Relaxed structures from a DFT study of O2 adsorbed on bare RuO2(110)

They can include metastable forms and reference structures, such as a clean host or a free molecule. Learned potentials proposed many of the starting structures, and made any amorphous part.

A slab (O74Ru36, net moment 10.6 μB), relaxed in r2SCAN+rVV10 with the first 36 atoms held:
110
Lattice="11.253 0 0 -4.1649 10.4539 0 0 0 26" pbc="T T F"
O 0 0 5
O 8.683 1.742 5
O 6.114 3.484 5
O 3.544 5.227 5
O 0.975 6.969 5
O -1.594 8.711 5
O 2.367 0.725 6.229
Ru 4.341 0.871 6.229
Ru 9.967 0.871 6.229
O 6.316 1.017 6.229
O -0.202 2.467 6.229
Ru 1.772 2.613 6.229
Ru 7.398 2.613 6.229
O 3.747 2.759 6.229
O 8.481 4.21 6.229
Ru -0.797 4.356 6.229
Ru 4.829 4.356 6.229
O 1.177 4.501 6.229
O 5.911 5.952 6.229
Ru 2.26 6.098 6.229
Ru 7.886 6.098 6.229
O -1.392 6.244 6.229
O 3.342 7.694 6.229
Ru -0.31 7.84 6.229
Ru 5.316 7.84 6.229
O 7.29 7.986 6.229
O 0.773 9.436 6.229
Ru -2.879 9.582 6.229
Ru 2.747 9.582 6.229
O 4.721 9.728 6.229
O 0 0 7.457
O 8.683 1.742 7.457
O 6.114 3.484 7.457
O 3.544 5.227 7.457
O 0.975 6.969 7.457
O -1.594 8.711 7.457
O 4.341 0.871 8.104
O 1.772 2.613 8.104
O -0.794 4.353 8.1
O 7.883 6.1 8.111
O 5.319 7.838 8.111
O 2.744 9.584 8.101
Ru 5.627 -0.001 9.329
Ru 3.057 1.742 9.332
Ru 0.486 3.485 9.329
Ru 9.168 5.228 9.331
Ru 4.034 8.71 9.331
Ru -0.001 0.004 9.409
O 1.975 0.146 9.378
O 6.711 1.591 9.372
Ru 8.683 1.742 9.415
O -0.597 1.892 9.372
O 4.139 3.337 9.378
Ru 6.115 3.48 9.41
O 8.089 3.63 9.374
O 1.565 5.081 9.372
Ru 3.54 5.226 9.41
O 5.518 5.372 9.384
O -0.999 6.822 9.374
Ru 0.975 6.969 9.415
Ru 6.601 6.969 9.351
O 2.948 7.116 9.374
O 7.684 8.565 9.383
Ru -1.591 8.711 9.41
O 0.384 8.857 9.372
O 5.113 10.308 9.374
O 4.343 0.87 10.576
O 1.771 2.614 10.576
O -0.805 4.36 10.577
O 7.92 6.074 10.589
O 5.282 7.863 10.589
O 2.754 9.577 10.577
O 0.002 0.047 11.325
O 8.683 1.741 11.341
O 6.111 3.436 11.325
O 3.501 5.206 11.325
O 0.974 6.968 11.341
O -1.552 8.731 11.325
O 5.891 5.921 12.337
O 7.311 8.016 12.337
Ru 4.353 0.862 12.43
Ru 1.76 2.62 12.43
Ru -0.827 4.375 12.431
Ru 2.776 9.562 12.431
Ru 7.831 6.134 12.505
Ru 5.37 7.803 12.505
O 2.387 0.753 12.626
O 6.318 0.98 12.624
O -0.204 2.503 12.623
O 3.727 2.73 12.626
Ru 4.817 4.338 12.605
O 1.143 4.489 12.624
O 0.806 9.448 12.624
Ru -2.868 9.599 12.605
Ru 9.965 0.872 12.664
Ru 7.401 2.611 12.664
O 8.464 4.248 12.66
Ru 2.257 6.099 12.664
O -1.436 6.245 12.66
O 3.384 7.692 12.661
Ru -0.309 7.838 12.664
O 4.738 9.689 12.661
O 6.103 3.49 13.743
O 3.554 5.218 13.743
O -1.606 8.719 13.743
O -4.154 10.446 13.743
O 8.683 1.742 13.783
O 0.974 6.968 13.783
O 7.142 6.601 14.402
O 6.059 7.335 14.403

A slab (O74Ru36, net moment 5.1 μB), relaxed in rev-vdW-DF2 with the first 36 atoms held:
110
Lattice="11.316 0 0 -4.1882 10.5124 0 0 0 26.1456" pbc="T T F"
O 0 0 5.028
O 8.732 1.752 5.028
O 6.148 3.503 5.028
O 3.564 5.256 5.028
O 0.981 7.008 5.028
O -1.603 8.76 5.028
O 2.38 0.729 6.264
Ru 4.365 0.876 6.264
Ru 10.023 0.876 6.264
O 6.351 1.023 6.264
O -0.203 2.481 6.264
Ru 1.782 2.628 6.264
Ru 7.439 2.628 6.264
O 3.768 2.775 6.264
O 8.528 4.234 6.264
Ru -0.802 4.38 6.264
Ru 4.856 4.38 6.264
O 1.184 4.526 6.264
O 5.944 5.985 6.264
Ru 2.273 6.132 6.264
Ru 7.93 6.132 6.264
O -1.4 6.279 6.264
O 3.361 7.737 6.264
Ru -0.312 7.884 6.264
Ru 5.346 7.884 6.264
O 7.331 8.031 6.264
O 0.777 9.489 6.264
Ru -2.895 9.636 6.264
Ru 2.762 9.636 6.264
O 4.747 9.783 6.264
O 0 0 7.499
O 8.732 1.752 7.499
O 6.148 3.503 7.499
O 3.564 5.256 7.499
O 0.981 7.008 7.499
O -1.603 8.76 7.499
O 4.367 0.875 8.161
O 1.781 2.628 8.161
O -0.797 4.376 8.159
O 7.928 6.133 8.166
O 5.347 7.883 8.166
O 2.757 9.639 8.159
Ru -0.001 0.004 9.448
O 1.981 0.139 9.428
O 6.754 1.609 9.422
Ru 3.074 1.752 9.382
O -0.607 1.895 9.422
O 4.167 3.364 9.428
Ru 0.488 3.505 9.377
Ru 6.149 3.499 9.448
O 8.128 3.644 9.426
O 1.579 5.118 9.422
Ru 3.559 5.255 9.448
Ru 9.218 5.258 9.38
O 5.544 5.394 9.429
O -1.001 6.868 9.426
Ru 6.638 7.008 9.388
O 2.961 7.147 9.426
O 7.732 8.621 9.428
Ru -1.599 8.761 9.448
Ru 4.058 8.757 9.38
O 0.381 8.898 9.422
O 5.147 10.372 9.426
Ru 1.472 10.511 9.377
Ru 8.732 1.752 9.457
Ru 0.98 7.008 9.457
O 4.368 0.874 10.608
O 1.78 2.629 10.608
O -0.815 4.389 10.612
O 7.962 6.11 10.624
O 5.313 7.906 10.624
O 2.775 9.627 10.612
O -0.004 0.05 11.372
O 8.732 1.751 11.391
O 6.151 3.452 11.372
O 3.515 5.24 11.372
O 0.98 7.007 11.391
O -1.556 8.775 11.372
O 5.906 5.929 12.37
O 7.369 8.086 12.37
Ru 4.383 0.864 12.484
Ru 1.765 2.639 12.484
Ru -0.84 4.405 12.499
Ru 2.799 9.61 12.499
O 2.405 0.764 12.622
O 6.359 0.974 12.639
O -0.211 2.528 12.639
O 3.743 2.738 12.622
Ru 4.837 4.352 12.648
O 1.136 4.515 12.639
Ru 7.848 6.187 12.572
Ru 5.428 7.828 12.572
O 0.823 9.499 12.639
Ru -2.878 9.663 12.648
Ru 10.027 0.867 12.703
Ru 7.436 2.635 12.703
O 8.512 4.297 12.685
Ru 2.28 6.131 12.703
O -1.467 6.27 12.685
O 3.426 7.745 12.685
Ru -0.321 7.884 12.703
O 4.764 9.718 12.685
O 0.027 0.006 13.77
O 8.732 1.752 13.776
O 6.12 3.497 13.77
O 3.567 5.228 13.77
O 0.979 7.007 13.776
O -1.609 8.787 13.77
O 7.202 6.625 14.425
O 6.073 7.39 14.425

A slab (O74Ru36, net moment 7.6 μB), relaxed in vdW-DF2 with the first 36 atoms held:
110
Lattice="11.6063 0 0 -4.2956 10.7821 0 0 0 26.8164" pbc="T T F"
O 0 0 5.157
O 8.956 1.797 5.157
O 6.306 3.593 5.157
O 3.655 5.391 5.157
O 1.006 7.188 5.157
O -1.644 8.985 5.157
O 2.441 0.748 6.425
Ru 4.477 0.898 6.425
Ru 10.28 0.898 6.425
O 6.514 1.049 6.425
O -0.208 2.545 6.425
Ru 1.828 2.695 6.425
Ru 7.63 2.695 6.425
O 3.865 2.846 6.425
O 8.747 4.342 6.425
Ru -0.822 4.493 6.425
Ru 4.981 4.493 6.425
O 1.214 4.642 6.425
O 6.097 6.139 6.425
Ru 2.331 6.29 6.425
Ru 8.134 6.29 6.425
O -1.436 6.44 6.425
O 3.447 7.936 6.425
Ru -0.32 8.086 6.425
Ru 5.483 8.086 6.425
O 7.519 8.237 6.425
O 0.797 9.732 6.425
Ru -2.969 9.883 6.425
Ru 2.833 9.883 6.425
O 4.869 10.034 6.425
O 0 0 7.691
O 8.956 1.797 7.691
O 6.306 3.593 7.691
O 3.655 5.391 7.691
O 1.006 7.188 7.691
O -1.644 8.985 7.691
O 4.478 0.898 8.371
O 1.827 2.695 8.371
O -0.818 4.489 8.37
O 8.131 6.291 8.378
O 5.486 8.084 8.378
O 2.829 9.886 8.37
Ru 3.153 1.796 9.628
Ru 0.501 3.595 9.622
Ru 9.453 5.395 9.63
Ru 6.808 7.188 9.638
Ru 4.164 8.981 9.63
Ru 1.509 10.781 9.622
Ru -0.002 0.004 9.691
O 2.033 0.145 9.672
O 6.925 1.646 9.664
Ru 8.956 1.796 9.697
O -0.619 1.947 9.664
O 4.273 3.448 9.672
Ru 6.308 3.589 9.691
O 8.339 3.741 9.668
O 1.617 5.245 9.664
Ru 3.65 5.391 9.692
O 5.688 5.536 9.674
O -1.03 7.041 9.668
Ru 1.005 7.188 9.697
O 3.04 7.334 9.668
O 7.928 8.839 9.674
Ru -1.64 8.985 9.691
O 0.394 9.13 9.665
O 5.277 10.634 9.668
O 4.48 0.897 10.893
O 1.825 2.696 10.893
O -0.837 4.502 10.898
O 8.17 6.264 10.91
O 5.447 8.111 10.91
O 2.847 9.874 10.898
O -0.003 0.043 11.66
O 8.956 1.796 11.679
O 6.308 3.549 11.661
O 3.613 5.376 11.661
O 1.005 7.187 11.679
O -1.604 8.998 11.661
O 6.069 6.097 12.709
O 7.547 8.277 12.709
Ru 4.491 0.889 12.813
Ru 1.814 2.704 12.813
Ru -0.854 4.513 12.823
Ru 2.864 9.861 12.823
Ru 8.064 6.335 12.909
Ru 5.552 8.039 12.909
O 2.462 0.777 12.961
Ru 10.275 0.898 13.046
O 6.518 1.001 12.984
O -0.212 2.591 12.984
Ru 7.637 2.695 13.047
O 3.844 2.815 12.961
O 8.741 4.395 13.026
Ru 4.968 4.474 12.962
O 1.169 4.628 12.984
Ru 2.328 6.294 13.047
O -1.489 6.425 13.027
O 3.498 7.95 13.027
Ru -0.318 8.08 13.047
O 0.841 9.747 12.984
Ru -2.959 9.901 12.961
O 4.875 9.98 13.027
O 0.009 0.005 14.107
O 6.296 3.587 14.107
O 3.653 5.38 14.107
O -1.644 8.995 14.107
O 8.956 1.796 14.179
O 1.004 7.187 14.179
O 7.383 6.797 14.814
O 6.233 7.577 14.814

A slab (O74Ru36, net moment 7.1 μB), relaxed in RPBE with the first 36 atoms held:
110
Lattice="11.4398 0 0 -4.234 10.6274 0 0 0 26.4316" pbc="T T F"
O 0 0 5.083
O 8.827 1.771 5.083
O 6.216 3.542 5.083
O 3.603 5.314 5.083
O 0.991 7.085 5.083
O -1.621 8.856 5.083
O 2.406 0.737 6.332
Ru 4.413 0.885 6.332
Ru 10.133 0.885 6.332
O 6.421 1.034 6.332
O -0.205 2.508 6.332
Ru 1.801 2.656 6.332
Ru 7.521 2.656 6.332
O 3.809 2.805 6.332
O 8.622 4.28 6.332
Ru -0.81 4.428 6.332
Ru 4.909 4.428 6.332
O 1.196 4.576 6.332
O 6.009 6.051 6.332
Ru 2.297 6.199 6.332
Ru 8.017 6.199 6.332
O -1.415 6.348 6.332
O 3.398 7.822 6.332
Ru -0.315 7.97 6.332
Ru 5.404 7.97 6.332
O 7.411 8.119 6.332
O 0.786 9.593 6.332
Ru -2.927 9.741 6.332
Ru 2.793 9.741 6.332
O 4.799 9.889 6.332
O 0 0 7.581
O 8.827 1.771 7.581
O 6.216 3.542 7.581
O 3.603 5.314 7.581
O 0.991 7.085 7.581
O -1.621 8.856 7.581
O 4.415 0.884 8.249
O 1.8 2.657 8.249
O -0.807 4.425 8.248
O 2.789 9.744 8.248
O 8.013 6.201 8.256
O 5.408 7.968 8.256
O 2.002 0.14 9.536
O 6.828 1.626 9.529
Ru 3.108 1.771 9.487
O -0.613 1.915 9.529
O 4.213 3.402 9.536
Ru 0.492 3.544 9.48
O 8.216 3.684 9.534
O 1.596 5.174 9.529
Ru 9.316 5.318 9.49
O 5.604 5.452 9.539
O -1.013 6.944 9.534
Ru 6.71 7.084 9.496
O 2.994 7.224 9.534
O 7.817 8.716 9.538
Ru 4.105 8.851 9.49
O 0.385 8.995 9.529
O 5.205 10.485 9.534
Ru 1.489 10.625 9.48
Ru -0.001 0.005 9.558
Ru 8.827 1.771 9.564
Ru 6.217 3.537 9.558
Ru 3.598 5.313 9.558
Ru 0.991 7.084 9.564
Ru -1.616 8.856 9.558
O 4.417 0.883 10.732
O 1.798 2.658 10.732
O -0.828 4.439 10.738
O 2.809 9.73 10.738
O 8.048 6.178 10.751
O 5.373 7.991 10.752
O 0 0.044 11.504
O 8.827 1.77 11.521
O 6.215 3.496 11.504
O 3.561 5.296 11.504
O 0.99 7.084 11.521
O -1.58 8.872 11.504
O 5.975 6 12.547
O 7.445 8.168 12.547
Ru 4.43 0.874 12.621
Ru 1.785 2.667 12.621
Ru -0.847 4.452 12.636
Ru 2.828 9.716 12.636
Ru 7.936 6.253 12.728
Ru 5.485 7.915 12.729
O 2.432 0.775 12.779
O 6.426 0.981 12.801
O -0.211 2.56 12.801
O 3.783 2.766 12.779
O 8.612 4.342 12.846
Ru 4.89 4.4 12.789
O 1.146 4.56 12.801
O -1.478 6.332 12.847
O 3.459 7.836 12.847
O 0.835 9.608 12.801
Ru -2.91 9.768 12.789
O 4.808 9.826 12.847
Ru 10.129 0.884 12.863
Ru 7.526 2.657 12.864
Ru 2.295 6.203 12.864
Ru -0.315 7.965 12.864
O 0.02 0.014 13.913
O 6.195 3.527 13.914
O 3.596 5.288 13.913
O -1.616 8.88 13.914
O 8.827 1.771 13.973
O 0.99 7.084 13.973
O 7.272 6.703 14.617
O 6.149 7.464 14.617
